Relaxed point defects in InY3O6 (Ia-3)

Each is one defect in a periodic cell, named by the atoms that it adds and removes. Nearby atoms may have rearranged, and its site needn't be the most stable one. Unless it was free, the lattice is the bulk crystal's, which may come from another functional.

O in place of one Y atom (In8O49Y23, charge +1, atomic moments summing to 1.7 μB), loosely relaxed in r2SCAN:
80
Lattice="0 0 -10.5074 0 10.5074 0 10.5074 0 0" pbc="T T T"
Y 7.906 0.375 -10.408
Y 5.276 2.641 -10.185
Y 10.421 7.907 -10.12
O 3.597 1.308 -9.363
O 8.756 9.139 -9.375
O 9.215 1.875 -9.281
O 1.201 3.673 -9.263
O 6.866 3.983 -9.348
O 1.627 6.649 -9.308
O 6.393 6.867 -9.246
O 3.961 8.871 -9.243
O 6.451 1.161 -8.873
O 3.998 4.143 -8.935
O 9.235 6.37 -8.92
O 1.255 9.616 -8.641
In 2.712 2.726 -7.958
O 0.459 0.019 -7.913
In 7.834 2.622 -7.852
Y 0.326 5.245 -7.886
Y 5.631 5.241 -7.884
In 7.823 7.855 -7.91
Y 4.84 10.498 -7.885
In 2.715 7.764 -7.809
O 1.257 0.879 -7.134
O 6.452 9.328 -6.9
O 9.236 4.126 -6.848
O 3.998 6.346 -6.832
O 3.963 1.616 -6.527
O 6.396 3.616 -6.523
O 1.627 3.844 -6.463
O 1.201 6.821 -6.511
O 9.216 8.624 -6.501
O 8.764 1.354 -6.388
O 6.859 6.502 -6.415
O 3.599 9.182 -6.407
Y 10.415 2.582 -5.65
Y 5.275 7.851 -5.581
Y 7.908 10.133 -5.368
Y 2.684 0.276 -5.163
Y 7.881 4.899 -5.246
Y 2.625 5.536 -5.228
Y 5.272 2.594 -4.903
Y 0.028 7.841 -4.891
O 6.904 1.246 -4.101
O 1.16 1.551 -4.098
O 3.641 3.935 -4.082
O 8.895 6.514 -4.071
O 9.364 3.593 -3.999
O 4.074 6.836 -3.983
O 6.457 8.867 -3.996
O 1.656 9.19 -4.02
O 9.261 9.338 -3.686
O 4.009 1.126 -3.623
O 6.532 4.053 -3.63
O 1.284 6.398 -3.618
In 2.636 2.633 -2.656
In 7.901 2.594 -2.63
Y 4.925 5.244 -2.631
Y 10.148 5.245 -2.632
In 2.635 7.858 -2.607
In 7.902 7.897 -2.635
Y 0.331 10.499 -2.635
Y 5.693 10.499 -2.63
O 9.262 1.153 -1.586
O 1.287 4.094 -1.649
O 6.534 6.439 -1.637
O 4.011 9.36 -1.635
O 6.457 1.624 -1.264
O 4.075 3.65 -1.279
O 9.366 6.898 -1.262
O 1.655 1.299 -1.248
O 8.894 3.979 -1.195
O 3.64 6.554 -1.183
O 1.158 8.94 -1.168
O 6.912 9.243 -1.155
Y 0.027 2.649 -0.378
Y 5.273 7.893 -0.358
Y 2.683 10.215 -0.101
Y 2.629 4.951 -0.035
Y 7.88 5.589 -0.015

O in place of one Y atom (In8O49Y23, charge -1), loosely relaxed in r2SCAN:
80
Lattice="0 0 -10.5074 0 10.5074 0 10.5074 0 0" pbc="T T T"
Y 7.937 0.378 -10.389
Y 5.282 2.633 -10.173
Y 10.418 7.939 -10.099
O 3.62 1.294 -9.377
O 9.122 1.958 -9.38
O 6.827 4.011 -9.351
O 8.753 9.117 -9.44
O 1.19 3.674 -9.262
O 1.637 6.626 -9.31
O 6.413 6.88 -9.231
O 4.012 8.863 -9.24
O 6.441 1.152 -8.869
O 3.979 4.12 -8.917
O 9.254 6.358 -8.917
O 1.376 9.518 -8.679
O 0.597 0.148 -8.122
In 2.673 2.674 -7.952
In 7.866 2.6 -7.864
Y 0.347 5.244 -7.88
Y 5.623 5.248 -7.883
In 7.882 7.896 -7.898
Y 4.848 10.497 -7.883
In 2.675 7.811 -7.805
O 1.393 0.945 -7.16
O 6.447 9.337 -6.895
O 9.248 4.139 -6.844
O 3.984 6.368 -6.839
O 4.016 1.615 -6.516
O 6.404 3.613 -6.532
O 1.195 6.815 -6.498
O 1.633 3.866 -6.447
O 6.839 6.485 -6.415
O 9.155 8.559 -6.393
O 3.622 9.188 -6.387
O 8.743 1.381 -6.327
Y 10.408 2.557 -5.668
Y 5.287 7.853 -5.589
Y 7.941 10.115 -5.376
Y 7.878 4.897 -5.254
Y 2.66 0.282 -5.203
Y 2.62 5.55 -5.232
Y 5.28 2.588 -4.902
Y 10.481 7.85 -4.901
O 6.873 1.24 -4.077
O 1.161 1.566 -4.088
O 3.641 3.94 -4.081
O 9.366 3.593 -4.005
O 8.869 6.488 -4.037
O 4.078 6.839 -3.978
O 6.45 8.86 -3.992
O 1.651 9.2 -4.039
O 3.986 1.132 -3.628
O 6.526 4.061 -3.633
O 1.283 6.393 -3.612
O 9.257 9.335 -3.626
In 2.623 2.623 -2.65
In 7.898 2.587 -2.638
Y 4.918 5.242 -2.626
Y 10.141 5.242 -2.626
In 2.624 7.861 -2.607
In 7.898 7.9 -2.613
Y 0.345 10.497 -2.632
Y 5.675 10.495 -2.626
O 9.258 1.148 -1.629
O 1.281 4.089 -1.644
O 6.527 6.425 -1.621
O 3.988 9.347 -1.628
O 6.446 1.628 -1.265
O 4.074 3.644 -1.276
O 9.367 6.894 -1.252
O 1.649 1.285 -1.23
O 8.871 3.998 -1.22
O 3.641 6.541 -1.173
O 1.161 8.916 -1.193
O 6.872 9.246 -1.175
Y 5.278 7.896 -0.352
Y 10.482 2.63 -0.348
Y 2.655 10.2 -0.055
Y 2.617 4.933 -0.022
Y 7.884 5.591 0

O in place of one Y atom (In8O49Y23, charge -3), loosely relaxed in r2SCAN:
80
Lattice="0 0 -10.5074 0 10.5074 0 10.5074 0 0" pbc="T T T"
Y 2.625 10.157 -10.495
Y 7.944 0.397 -10.42
Y 5.265 2.631 -10.177
Y 10.494 7.993 -10.07
O 8.698 9.113 -9.467
O 3.634 1.299 -9.366
O 9.147 1.94 -9.386
O 6.827 4.024 -9.37
O 1.635 6.506 -9.354
O 1.179 3.665 -9.265
O 6.371 6.832 -9.303
O 4.184 8.906 -9.269
O 1.412 9.267 -8.979
O 6.475 1.187 -8.906
O 3.964 4.082 -8.897
O 9.231 6.398 -8.928
In 7.778 7.885 -8.036
Y 4.896 0.027 -7.901
In 2.609 2.627 -7.897
In 7.876 2.656 -7.894
Y 0.373 5.291 -7.893
Y 5.58 5.256 -7.9
In 2.613 7.935 -7.894
O 9.254 4.178 -6.89
O 3.974 6.464 -6.914
O 6.526 9.369 -6.936
O 1.391 1.292 -6.84
O 4.161 1.637 -6.529
O 6.395 3.692 -6.538
O 6.835 6.521 -6.465
O 1.197 6.899 -6.516
O 1.636 4.055 -6.447
O 3.655 9.25 -6.429
O 9.919 9.454 -6.401
O 8.623 1.535 -6.278
O 8.967 8.269 -6.305
Y 10.476 2.555 -5.739
Y 5.293 7.915 -5.634
Y 7.998 10.186 -5.376
Y 2.599 0.385 -5.314
Y 7.913 4.921 -5.284
Y 2.648 5.629 -5.284
Y 5.302 2.615 -4.91
Y 0.068 7.906 -4.864
O 6.891 1.25 -4.068
O 3.659 3.993 -4.113
O 8.898 6.506 -4.056
O 1.705 9.26 -4.052
O 1.153 1.647 -4
O 9.371 3.641 -4.007
O 4.127 6.889 -4.002
O 6.462 8.899 -4.025
O 3.993 1.191 -3.64
O 6.55 4.089 -3.643
O 1.321 6.429 -3.623
O 9.264 9.346 -3.591
Y 5.657 0.01 -2.651
In 2.629 2.631 -2.661
In 7.926 2.611 -2.663
Y 4.921 5.26 -2.655
Y 0.384 0.019 -2.637
Y 10.163 5.261 -2.644
In 2.651 7.903 -2.625
In 7.923 7.917 -2.637
O 1.297 4.098 -1.654
O 6.548 6.438 -1.667
O 3.996 9.349 -1.654
O 9.265 1.166 -1.643
O 6.453 1.648 -1.283
O 4.099 3.647 -1.301
O 9.375 6.888 -1.276
O 1.162 8.895 -1.288
O 1.652 1.288 -1.188
O 8.893 4.007 -1.221
O 3.651 6.533 -1.193
O 6.875 9.269 -1.211
Y 5.28 7.915 -0.409
Y 10.505 2.632 -0.349
Y 2.622 4.91 -0.015
Y 7.907 5.609 -0.036

O in place of one Y atom (In8O49Y23, charge -5), loosely relaxed in r2SCAN:
80
Lattice="0 0 -10.5074 0 10.5074 0 10.5074 0 0" pbc="T T T"
Y 2.63 4.879 -10.483
Y 8.146 0.333 -10.434
Y 7.924 5.634 -10.44
Y 2.479 10.115 -10.421
Y 5.291 2.567 -10.123
Y 10.393 8.202 -10.025
O 9.091 2.06 -9.38
O 3.622 1.244 -9.319
O 6.795 4.018 -9.332
O 1.663 6.453 -9.305
O 8.421 9.011 -9.343
O 1.193 3.595 -9.244
O 6.347 6.802 -9.194
O 4.143 8.871 -9.217
O 6.489 1.149 -8.828
O 3.96 4.034 -8.837
O 9.241 6.396 -8.826
O 1.416 9.19 -8.767
In 2.595 2.566 -7.869
Y 0.376 5.249 -7.898
Y 5.572 5.222 -7.864
Y 4.891 10.486 -7.867
In 7.868 2.602 -7.838
In 2.635 7.835 -7.848
In 7.838 7.841 -7.789
O 1.378 1.244 -6.778
O 9.254 4.132 -6.845
O 3.972 6.406 -6.83
O 6.454 9.348 -6.789
O 4.149 1.608 -6.501
O 6.423 3.65 -6.499
O 1.17 6.826 -6.466
O 1.641 4.003 -6.415
O 6.803 6.485 -6.369
O 3.637 9.208 -6.357
O 8.708 1.417 -6.259
O 9.134 8.569 -6.312
Y 10.491 2.53 -5.652
Y 5.255 7.893 -5.56
Y 7.952 10.142 -5.3
Y 2.582 0.35 -5.235
Y 7.933 4.91 -5.248
Y 2.611 5.578 -5.232
Y 5.279 2.595 -4.894
Y 0.013 7.884 -4.86
O 6.836 1.264 -4.072
O 3.665 3.975 -4.063
O 9.392 3.715 -3.991
O 8.881 6.517 -4.014
O 6.438 8.876 -3.957
O 1.65 9.219 -4.031
O 1.153 1.613 -3.947
O 4.109 6.848 -3.936
O 4.005 1.167 -3.636
O 6.549 4.1 -3.628
O 1.301 6.371 -3.62
O 9.263 9.341 -3.575
In 7.887 2.685 -2.651
Y 5.659 0.029 -2.579
In 2.642 2.616 -2.64
Y 4.94 5.242 -2.575
Y 10.165 5.281 -2.554
In 2.7 7.851 -2.599
In 7.917 7.911 -2.582
Y 0.339 10.434 -2.418
O 9.227 1.361 -1.873
O 1.3 4.085 -1.609
O 6.561 6.426 -1.603
O 4.04 9.352 -1.582
O 4.137 3.628 -1.257
O 1.348 8.627 -1.268
O 1.822 1.305 -1.219
O 6.467 1.65 -1.244
O 8.904 4.059 -1.154
O 9.347 6.932 -1.217
O 6.914 9.276 -1.206
O 3.737 6.49 -1.114
Y 0.02 2.504 -0.354
Y 5.319 7.935 -0.323
O 10.323 10.333 -0.232

O in place of one Y atom (In8O49Y23, charge -2, atomic moments summing to 0.9 μB), loosely relaxed in r2SCAN:
80
Lattice="0 0 -10.5074 0 10.5074 0 10.5074 0 0" pbc="T T T"
Y 2.613 10.157 -10.477
Y 7.944 0.391 -10.427
Y 5.26 2.624 -10.174
Y 10.486 7.985 -10.066
O 8.68 9.1 -9.478
O 3.636 1.288 -9.353
O 9.159 1.92 -9.379
O 6.826 4.017 -9.375
O 1.179 3.659 -9.257
O 1.628 6.5 -9.342
O 6.343 6.812 -9.31
O 4.181 8.903 -9.26
O 1.397 9.258 -8.955
O 6.485 1.182 -8.895
O 3.966 4.074 -8.89
O 9.215 6.389 -8.913
In 7.736 7.879 -8.067
Y 4.9 0.023 -7.896
In 2.609 2.622 -7.9
In 7.889 2.656 -7.917
Y 5.584 5.236 -7.899
Y 0.364 5.283 -7.894
In 2.624 7.921 -7.898
O 9.254 4.125 -6.88
O 3.978 6.45 -6.904
O 6.546 9.356 -6.906
O 1.386 1.285 -6.826
O 4.155 1.64 -6.528
O 6.434 3.655 -6.539
O 6.859 6.528 -6.474
O 1.179 6.912 -6.51
O 9.934 9.556 -6.546
O 1.635 4.053 -6.44
O 9.098 8.373 -6.438
O 3.663 9.245 -6.422
O 8.697 1.427 -6.298
Y 0.023 2.58 -5.705
Y 5.278 7.898 -5.628
Y 2.616 0.38 -5.302
Y 7.916 4.921 -5.28
Y 2.642 5.634 -5.278
Y 7.915 10.179 -5.294
Y 5.279 2.632 -4.907
Y 0.095 7.913 -4.844
O 6.889 1.26 -4.09
O 3.65 4.002 -4.109
O 8.913 6.537 -4.087
O 1.17 1.65 -3.987
O 9.361 3.635 -4.011
O 4.116 6.892 -3.995
O 6.447 8.903 -4.013
O 1.7 9.262 -4.048
O 3.996 1.198 -3.639
O 6.547 4.095 -3.649
O 1.306 6.442 -3.625
O 9.264 9.361 -3.649
Y 0.386 0.028 -2.626
Y 5.634 0.02 -2.633
In 2.632 2.636 -2.645
In 7.917 2.624 -2.648
Y 4.915 5.262 -2.646
Y 10.159 5.263 -2.641
In 2.646 7.904 -2.61
In 7.923 7.917 -2.627
O 9.26 1.167 -1.652
O 1.291 4.106 -1.651
O 6.547 6.442 -1.674
O 3.986 9.359 -1.644
O 6.45 1.65 -1.288
O 4.096 3.646 -1.295
O 9.37 6.891 -1.283
O 1.152 8.897 -1.281
O 1.649 1.289 -1.18
O 8.89 4.009 -1.221
O 3.643 6.537 -1.189
O 6.874 9.27 -1.221
Y 5.272 7.916 -0.411
Y 10.506 2.634 -0.347
Y 2.623 4.91 -0.008
Y 7.898 5.606 -0.04

O in place of one Y atom (In8O49Y23, charge -4, atomic moments summing to 0.9 μB), loosely relaxed in r2SCAN:
80
Lattice="0 0 -10.5074 0 10.5074 0 10.5074 0 0" pbc="T T T"
Y 2.624 4.888 -10.481
Y 2.589 10.113 -10.46
Y 8.03 0.348 -10.355
Y 7.919 5.601 -10.445
Y 5.276 2.589 -10.117
Y 10.398 8.111 -10.042
O 9.073 2.07 -9.359
O 3.627 1.254 -9.314
O 6.786 4.02 -9.323
O 1.635 6.482 -9.319
O 8.497 9.019 -9.34
O 1.196 3.606 -9.229
O 6.376 6.809 -9.195
O 4.15 8.869 -9.22
O 9.251 6.387 -8.853
O 1.38 9.243 -8.892
O 6.476 1.156 -8.822
O 3.954 4.047 -8.836
In 2.603 2.579 -7.853
Y 5.569 5.236 -7.854
Y 0.374 5.25 -7.885
In 2.6 7.879 -7.872
Y 4.886 10.491 -7.857
In 7.859 2.625 -7.816
In 7.848 7.838 -7.795
O 3.96 6.433 -6.854
O 1.382 1.245 -6.784
O 9.254 4.151 -6.823
O 6.457 9.349 -6.8
O 4.158 1.609 -6.49
O 6.413 3.656 -6.489
O 1.18 6.852 -6.485
O 1.636 4.012 -6.405
O 6.805 6.489 -6.365
O 3.613 9.21 -6.388
O 8.701 1.416 -6.262
O 9.139 8.564 -6.318
Y 10.486 2.527 -5.665
Y 5.249 7.897 -5.57
Y 7.959 10.136 -5.309
Y 2.596 0.354 -5.249
Y 7.918 4.905 -5.23
Y 2.621 5.591 -5.241
Y 5.29 2.592 -4.876
Y 0.011 7.872 -4.866
O 3.662 3.973 -4.064
O 6.873 1.263 -4.035
O 1.15 1.6 -3.953
O 9.369 3.655 -3.966
O 8.891 6.501 -4.011
O 6.45 8.874 -3.959
O 1.669 9.207 -4.045
O 4.108 6.854 -3.942
O 4.013 1.158 -3.628
O 6.543 4.089 -3.607
O 1.301 6.367 -3.611
O 9.283 9.341 -3.574
Y 5.669 0.011 -2.584
In 2.649 2.619 -2.638
In 7.885 2.662 -2.617
Y 4.934 5.247 -2.582
Y 10.166 5.247 -2.563
In 2.684 7.843 -2.595
In 7.925 7.904 -2.585
Y 0.408 10.435 -2.504
O 9.256 1.273 -1.78
O 1.296 4.068 -1.596
O 6.564 6.418 -1.598
O 4.045 9.329 -1.596
O 4.131 3.639 -1.251
O 1.305 8.696 -1.273
O 1.832 1.288 -1.222
O 6.471 1.639 -1.226
O 8.894 4.01 -1.163
O 9.359 6.903 -1.224
O 6.917 9.266 -1.187
O 3.714 6.5 -1.119
Y 0.034 2.501 -0.303
Y 5.327 7.912 -0.325
O 10.231 10.485 -0.28

O in place of one In atom (In7O49Y24, charge +1, atomic moments summing to 1.7 μB), loosely relaxed in r2SCAN:
80
Lattice="0 0 -10.5074 0 10.5074 0 10.5074 0 0" pbc="T T T"
Y 7.874 0.373 -10.497
Y 5.278 2.677 -10.183
Y 10.462 7.922 -10.202
O 3.909 1.098 -9.603
O 8.855 9.243 -9.353
O 6.964 3.996 -9.302
O 1.54 6.506 -9.329
O 6.421 6.899 -9.252
O 9.387 1.654 -9.199
O 4.043 8.806 -9.249
O 4.149 4.309 -9.137
O 1.216 3.66 -8.997
O 6.564 1.192 -8.869
O 9.173 6.471 -8.924
O 1.247 9.318 -8.891
Y 4.903 0.002 -7.918
In 7.868 2.637 -7.862
O 2.014 3.181 -7.902
Y 5.64 5.268 -7.886
In 2.609 7.874 -7.895
In 7.827 7.913 -7.9
Y 10.131 10.463 -7.857
Y 0.177 5.462 -7.842
O 3.957 6.402 -6.889
O 6.505 9.327 -6.901
O 9.282 4.09 -6.831
O 1.644 3.88 -6.724
O 1.081 0.928 -6.597
O 6.422 3.637 -6.506
O 1.136 6.841 -6.484
O 9.296 8.835 -6.518
O 8.799 1.273 -6.421
O 4.305 1.354 -6.354
O 6.89 6.536 -6.411
O 3.587 9.184 -6.447
Y 10.434 2.51 -5.591
Y 5.252 7.889 -5.634
Y 2.64 0.333 -5.243
Y 7.868 4.906 -5.226
Y 2.671 5.66 -5.233
Y 7.834 10.143 -5.25
Y 5.266 2.619 -4.87
Y 10.482 7.906 -4.864
O 6.894 1.271 -4.053
O 3.572 3.99 -4.143
O 8.88 6.527 -4.068
O 1.625 9.227 -4.062
O 9.342 3.615 -3.971
O 4.061 6.871 -4.025
O 6.388 8.885 -3.983
O 1.177 1.687 -3.926
O 3.974 1.203 -3.557
O 6.528 4.102 -3.612
O 1.271 6.401 -3.631
O 9.22 9.364 -3.62
Y 4.894 5.258 -2.659
Y 0.362 0.011 -2.631
Y 5.602 0.02 -2.599
In 2.62 2.635 -2.592
In 7.877 2.636 -2.624
Y 10.151 5.247 -2.612
In 2.616 7.893 -2.643
In 7.859 7.895 -2.635
O 6.498 6.431 -1.651
O 3.973 9.313 -1.653
O 9.26 1.183 -1.597
O 1.24 4.089 -1.497
O 6.462 1.658 -1.276
O 4.072 3.648 -1.332
O 9.313 6.878 -1.291
O 1.142 8.873 -1.3
O 8.885 3.978 -1.161
O 3.61 6.545 -1.217
O 6.877 9.253 -1.16
O 1.606 1.273 -1.128
Y 10.466 2.577 -0.374
Y 5.253 7.885 -0.372
Y 2.682 4.991 -0.028
Y 7.842 5.617 -0.038
Y 2.622 10.11 -0.022

O in place of one In atom (In7O49Y24, charge -1), loosely relaxed in r2SCAN:
80
Lattice="0 0 -10.5074 0 10.5074 0 10.5074 0 0" pbc="T T T"
Y 7.873 0.391 -10.476
Y 2.686 4.972 -10.489
Y 5.244 2.667 -10.152
Y 10.48 7.929 -10.2
O 3.911 1.092 -9.625
O 8.858 9.241 -9.354
O 7.002 3.997 -9.304
O 1.544 6.539 -9.338
O 6.44 6.903 -9.259
O 4.043 8.777 -9.254
O 9.406 1.63 -9.208
O 4.189 4.352 -9.164
O 1.128 3.738 -9.058
O 6.582 1.204 -8.853
O 9.186 6.477 -8.926
O 1.25 9.334 -8.905
Y 4.874 0.039 -7.928
In 7.879 2.638 -7.864
Y 5.642 5.257 -7.9
In 2.62 7.88 -7.898
In 7.832 7.916 -7.901
O 1.493 3.001 -7.824
Y 0.203 5.445 -7.844
Y 10.148 10.465 -7.845
O 3.983 6.399 -6.883
O 6.505 9.332 -6.908
O 9.262 4.101 -6.845
O 1.623 3.942 -6.682
O 1.046 0.799 -6.491
O 6.43 3.655 -6.5
O 1.151 6.868 -6.494
O 9.294 8.828 -6.517
O 3.587 9.165 -6.452
O 8.8 1.283 -6.426
O 6.9 6.545 -6.411
O 4.328 1.344 -6.334
Y 10.495 2.517 -5.634
Y 5.244 7.894 -5.648
Y 2.674 5.628 -5.275
Y 7.831 10.152 -5.269
Y 2.692 0.332 -5.239
Y 7.875 4.898 -5.238
Y 5.257 2.597 -4.896
Y 0.001 7.923 -4.87
O 6.904 1.267 -4.05
O 3.588 3.992 -4.148
O 8.895 6.535 -4.077
O 9.357 3.612 -3.989
O 4.062 6.856 -4.033
O 6.391 8.889 -3.982
O 1.645 9.222 -4.044
O 1.196 1.713 -3.914
O 1.278 6.389 -3.653
O 6.537 4.101 -3.609
O 9.227 9.373 -3.63
O 3.989 1.213 -3.51
Y 4.886 5.243 -2.657
Y 0.376 0.031 -2.637
Y 5.611 0.036 -2.583
In 2.628 2.635 -2.581
In 7.887 2.634 -2.63
Y 10.161 5.242 -2.627
In 2.622 7.88 -2.641
In 7.867 7.9 -2.639
O 6.506 6.429 -1.656
O 3.986 9.303 -1.661
O 9.257 1.185 -1.601
O 1.245 4.103 -1.504
O 6.471 1.67 -1.267
O 4.067 3.645 -1.337
O 9.325 6.879 -1.299
O 1.147 8.878 -1.305
O 8.891 3.985 -1.177
O 3.614 6.536 -1.216
O 6.887 9.251 -1.153
O 1.585 1.271 -1.126
Y 10.48 2.596 -0.357
Y 5.246 7.878 -0.368
Y 7.857 5.616 -0.033
Y 2.654 10.139 -0.013

O in place of one In atom (In7O49Y24, charge -3), loosely relaxed in r2SCAN:
80
Lattice="0 0 -10.5074 0 10.5074 0 10.5074 0 0" pbc="T T T"
Y 2.586 4.889 -10.503
Y 5.241 2.645 -10.182
Y 0.042 7.862 -10.188
O 3.919 1.08 -9.606
O 0.873 3.941 -9.442
O 6.987 3.96 -9.374
O 8.888 9.187 -9.393
O 9.401 1.556 -9.28
O 1.66 6.576 -9.34
O 6.483 6.861 -9.285
O 4.098 8.774 -9.268
O 4.162 4.312 -9.183
O 6.605 1.16 -8.904
O 9.26 6.434 -8.899
O 1.279 9.351 -8.947
Y 4.924 0.011 -7.947
In 7.898 2.586 -7.935
Y 5.639 5.222 -7.94
Y 0.334 5.265 -7.855
In 2.668 7.871 -7.915
In 7.899 7.853 -7.918
Y 10.165 10.457 -7.891
O 9.198 3.989 -6.982
O 4.043 6.373 -6.882
O 6.551 9.285 -6.935
O 1.1 0.864 -6.626
O 6.414 3.619 -6.552
O 1.262 6.989 -6.559
O 8.801 1.218 -6.466
O 9.328 8.822 -6.54
O 3.656 9.161 -6.465
O 4.357 1.333 -6.377
O 1.624 3.952 -6.446
O 6.935 6.5 -6.448
Y 5.284 7.849 -5.666
Y 10.497 2.503 -5.626
O 0.739 4.602 -5.407
Y 2.69 0.336 -5.308
Y 7.909 4.826 -5.311
Y 7.865 10.112 -5.294
Y 2.674 5.657 -5.234
Y 5.268 2.589 -4.926
Y 0.062 7.883 -4.918
O 6.891 1.221 -4.089
O 3.658 3.99 -4.147
O 8.918 6.487 -4.147
O 1.676 9.239 -4.081
O 1.203 1.625 -3.96
O 9.248 3.498 -4.007
O 4.13 6.882 -3.993
O 6.442 8.839 -4.002
O 6.535 4.085 -3.655
O 9.26 9.319 -3.662
O 4.004 1.173 -3.557
O 1.311 6.506 -3.568
Y 10.204 5.166 -2.757
In 2.644 2.608 -2.657
In 7.923 7.836 -2.661
Y 0.393 0 -2.647
In 7.871 2.591 -2.647
Y 4.904 5.217 -2.648
In 2.653 7.885 -2.624
Y 5.63 10.491 -2.626
O 9.24 1.125 -1.66
O 1.294 4.035 -1.746
O 6.562 6.381 -1.655
O 4.018 9.291 -1.658
O 4.08 3.593 -1.354
O 6.457 1.612 -1.299
O 8.897 3.965 -1.251
O 9.4 6.823 -1.334
O 1.174 8.876 -1.302
O 1.623 1.247 -1.161
O 3.639 6.504 -1.205
O 6.911 9.196 -1.196
Y 0.012 2.633 -0.382
Y 5.271 7.826 -0.382
Y 7.908 0.338 -0.022
Y 7.955 5.576 -0.033
Y 2.671 10.139 -0.023

O in place of one In atom (In7O49Y24, charge -5), loosely relaxed in r2SCAN:
80
Lattice="0 0 -10.5074 0 10.5074 0 10.5074 0 0" pbc="T T T"
Y 5.257 2.655 -10.197
Y 0.068 7.839 -10.166
O 3.941 1.081 -9.609
O 0.858 3.957 -9.506
O 7.001 3.929 -9.374
O 1.706 6.573 -9.353
O 8.903 9.179 -9.389
O 9.436 1.519 -9.306
O 6.488 6.849 -9.257
O 4.114 8.786 -9.263
O 4.202 4.345 -9.233
O 6.623 1.141 -8.917
O 9.285 6.428 -8.867
O 1.306 9.359 -8.943
Y 4.953 -0.001 -7.938
In 7.924 2.54 -7.931
Y 5.656 5.194 -7.912
In 7.917 7.835 -7.91
In 2.722 7.861 -7.916
Y 10.185 10.446 -7.86
Y 0.408 5.23 -7.767
O 9.253 3.893 -7.089
O 4.051 6.321 -6.853
O 6.57 9.27 -6.928
O 1.137 0.875 -6.642
O 6.481 3.6 -6.554
O 1.348 7.067 -6.589
O 8.843 1.186 -6.465
O 1.715 3.95 -6.498
O 6.958 6.483 -6.457
O 9.331 8.792 -6.535
O 3.714 9.159 -6.465
O 4.395 1.323 -6.379
Y 0.151 2.651 -5.708
Y 5.284 7.797 -5.642
Y 2.704 0.313 -5.318
Y 8.106 4.872 -5.347
O 10.363 5.425 -5.266
Y 2.483 5.544 -5.276
Y 7.888 10.103 -5.276
Y 5.299 2.614 -4.941
Y 10.479 7.681 -4.939
O 6.877 1.209 -4.095
O 3.662 3.973 -4.146
O 1.669 9.208 -4.111
O 1.245 1.624 -3.99
O 9.283 3.366 -4.015
O 4.125 6.848 -4.004
O 6.381 8.891 -3.989
O 8.614 6.563 -3.935
O 6.566 4.087 -3.671
O 9.252 9.3 -3.654
O 4.014 1.163 -3.568
O 1.346 6.504 -3.46
Y 10.168 5.18 -2.864
In 2.652 2.604 -2.675
In 7.879 2.577 -2.674
Y 4.917 5.218 -2.683
Y 0.401 10.481 -2.703
In 2.669 7.891 -2.649
In 7.865 7.88 -2.566
Y 5.611 10.503 -2.626
O 1.277 4.028 -1.8
O 9.246 1.087 -1.671
O 6.527 6.349 -1.565
O 4.016 9.285 -1.643
O 4.087 3.577 -1.371
O 6.475 1.61 -1.299
O 8.885 3.958 -1.276
O 9.406 6.829 -1.271
O 1.174 8.898 -1.294
O 1.635 1.245 -1.185
O 3.645 6.498 -1.21
O 6.878 9.196 -1.155
Y 0.01 2.642 -0.426
Y 5.251 7.786 -0.353
Y 7.939 0.329 -0.022
Y 2.581 4.878 -0.022
Y 7.986 5.558 -0.01
Y 2.663 10.151 -0.024

O in place of one In atom (In7O49Y24, charge +2, atomic moments summing to 2.6 μB), loosely relaxed in r2SCAN:
80
Lattice="0 0 -10.5074 0 10.5074 0 10.5074 0 0" pbc="T T T"
Y 5.331 2.762 -10.224
Y 10.457 7.909 -10.194
O 3.936 1.147 -9.63
O 8.856 9.246 -9.352
O 6.977 4.004 -9.29
O 1.534 6.492 -9.33
O 4.046 8.837 -9.258
O 9.344 1.656 -9.199
O 6.42 6.906 -9.248
O 4.14 4.292 -9.134
O 1.233 3.626 -8.957
O 6.491 1.178 -8.919
O 9.172 6.47 -8.917
O 1.258 9.306 -8.886
In 7.86 2.641 -7.859
O 2.025 3.166 -7.894
Y 5.623 5.277 -7.89
In 2.604 7.875 -7.899
In 7.839 7.907 -7.897
Y 4.935 10.418 -7.932
Y 10.131 10.467 -7.856
Y 0.179 5.467 -7.833
O 3.95 6.45 -6.9
O 6.513 9.326 -6.9
O 9.288 4.091 -6.821
O 1.68 3.862 -6.737
O 1.081 0.937 -6.601
O 6.397 3.623 -6.512
O 1.139 6.845 -6.478
O 9.297 8.839 -6.517
O 4.318 1.33 -6.379
O 8.78 1.277 -6.436
O 6.88 6.528 -6.412
O 3.628 9.223 -6.429
Y 10.419 2.507 -5.587
Y 5.272 7.88 -5.607
Y 2.581 0.333 -5.221
Y 7.871 4.905 -5.226
Y 2.671 5.666 -5.231
Y 7.846 10.152 -5.243
Y 10.475 7.898 -4.864
Y 5.281 2.638 -4.834
O 3.573 3.99 -4.148
O 8.877 6.523 -4.068
O 1.619 9.228 -4.058
O 6.895 1.276 -4.049
O 9.333 3.611 -3.969
O 4.063 6.874 -4.025
O 6.4 8.89 -3.979
O 1.171 1.684 -3.903
O 3.975 1.2 -3.6
O 6.519 4.103 -3.616
O 1.272 6.397 -3.633
O 9.225 9.369 -3.617
Y 4.889 5.271 -2.665
Y 0.35 0.01 -2.617
Y 5.597 0.016 -2.608
In 2.615 2.637 -2.592
In 7.885 2.639 -2.625
Y 10.153 5.243 -2.609
In 2.611 7.885 -2.646
In 7.864 7.889 -2.633
O 3.966 9.31 -1.661
O 9.268 1.179 -1.586
O 6.496 6.43 -1.648
O 1.234 4.088 -1.479
O 4.072 3.649 -1.351
O 6.47 1.664 -1.288
O 9.313 6.879 -1.29
O 1.141 8.874 -1.291
O 8.878 3.977 -1.158
O 3.607 6.55 -1.215
O 6.871 9.251 -1.17
O 1.63 1.272 -1.082
Y 10.457 2.581 -0.361
Y 5.258 7.88 -0.379
Y 7.876 0.357 -0.011
Y 2.682 4.99 -0.029
Y 7.852 5.626 -0.036
Y 2.604 10.068 -0.046
